Relaxed structures: SnS2 on BiOBr

In the stack, the two sheets are strained by up to about 3% to share a cell.

The stack (Bi24Br24O24S30Sn15), relaxed in r2SCAN+rVV10:
117
Lattice="10.9971 0 0 -5.4986 16.189 0 0 0 26.0596" pbc="T T F"
Br 9.622 1.35 6.958
Br 4.123 1.351 6.958
Br 1.374 4.047 6.959
Br 6.873 4.047 6.959
Br -1.375 6.743 6.958
Br 4.123 6.744 6.958
Br 1.374 9.442 6.957
Br 6.872 9.442 6.957
Br -1.375 12.141 6.956
Br 4.123 12.141 6.957
Br -4.125 14.841 6.957
Br 1.375 14.841 6.957
Bi 1.374 1.347 8.578
Bi 6.872 1.347 8.579
Bi -1.375 4.048 8.579
Bi 4.123 4.045 8.579
Bi 1.374 6.746 8.579
Bi 6.873 6.747 8.579
Bi -1.375 9.446 8.577
Bi 4.124 9.444 8.579
Bi -4.124 12.141 8.577
Bi 1.373 12.141 8.578
Bi -1.375 14.838 8.577
Bi 4.123 14.839 8.578
O 0.001 0.001 9.847
O 2.75 0.001 9.849
O 5.496 0 9.849
O 8.246 0 9.847
O -0.003 8.093 9.85
O 2.748 8.093 9.849
O 5.499 8.093 9.849
O -2.749 10.791 9.847
O -0.002 10.79 9.847
O 2.747 10.792 9.845
O 5.5 10.793 9.845
O -2.749 13.491 9.847
O -0.002 13.492 9.846
O 2.747 13.49 9.844
O 5.5 13.49 9.844
O 0 2.698 9.851
O 2.748 2.7 9.852
O 5.498 2.699 9.851
O 8.247 2.698 9.851
O 0 5.395 9.852
O 2.749 5.397 9.852
O 5.498 5.396 9.852
O 8.247 5.395 9.852
O -2.748 8.093 9.85
Bi 4.123 1.347 11.123
Bi 9.622 1.35 11.118
Bi 1.374 4.046 11.121
Bi 6.872 4.047 11.121
Bi -1.376 6.746 11.123
Bi 4.124 6.744 11.119
Bi 1.371 9.443 11.119
Bi 6.875 9.443 11.12
Bi -1.376 12.141 11.123
Bi 4.124 12.141 11.115
Bi -4.121 14.84 11.12
Bi 1.371 14.84 11.118
Br 1.383 1.341 12.745
Br 6.863 1.335 12.738
Br 9.622 4.032 12.748
Br 1.367 6.757 12.744
Br 6.879 6.751 12.749
Br 4.128 9.463 12.711
Br -4.106 12.143 12.727
Br 1.356 12.143 12.715
Br -1.379 14.837 12.748
Br 4.127 14.824 12.704
Br 4.123 4.058 12.753
Br -1.379 9.445 12.75
S 0.303 2.336 16.141
S 3.977 2.318 16.133
S 7.649 2.34 16.144
S -1.522 5.581 16.135
S 2.148 5.557 16.141
S 5.805 5.562 16.139
S 0.321 8.808 16.134
S 7.635 8.811 16.13
S -1.52 12.046 16.124
S 5.79 12.042 16.149
S -3.364 15.28 16.13
S 0.322 15.281 16.135
S 3.974 8.79 16.16
S 2.159 12.04 16.158
S 3.973 15.289 16.165
Sn 0.31 0.174 17.597
Sn 3.977 0.17 17.582
Sn 7.642 0.173 17.602
Sn 2.143 3.407 17.59
Sn 5.811 3.409 17.59
Sn 9.475 3.41 17.596
Sn 0.311 6.646 17.589
Sn 3.977 6.64 17.601
Sn 7.643 6.647 17.587
Sn -1.522 9.883 17.579
Sn 2.144 9.88 17.604
Sn 5.809 9.882 17.599
Sn -3.357 13.122 17.583
Sn 0.313 13.122 17.588
Sn 3.977 13.12 17.614
S 2.145 1.25 19.041
S 5.808 1.251 19.042
S 0.31 4.491 19.044
S 3.978 4.482 19.046
S 7.644 4.492 19.044
S -1.522 7.732 19.039
S 5.816 7.722 19.048
S -3.349 10.967 19.038
S 0.305 10.965 19.041
S -1.523 14.203 19.035
S 5.816 14.201 19.049
S 9.476 1.254 19.053
S 2.138 7.719 19.05
S 3.979 10.955 19.059
S 2.138 14.2 19.054
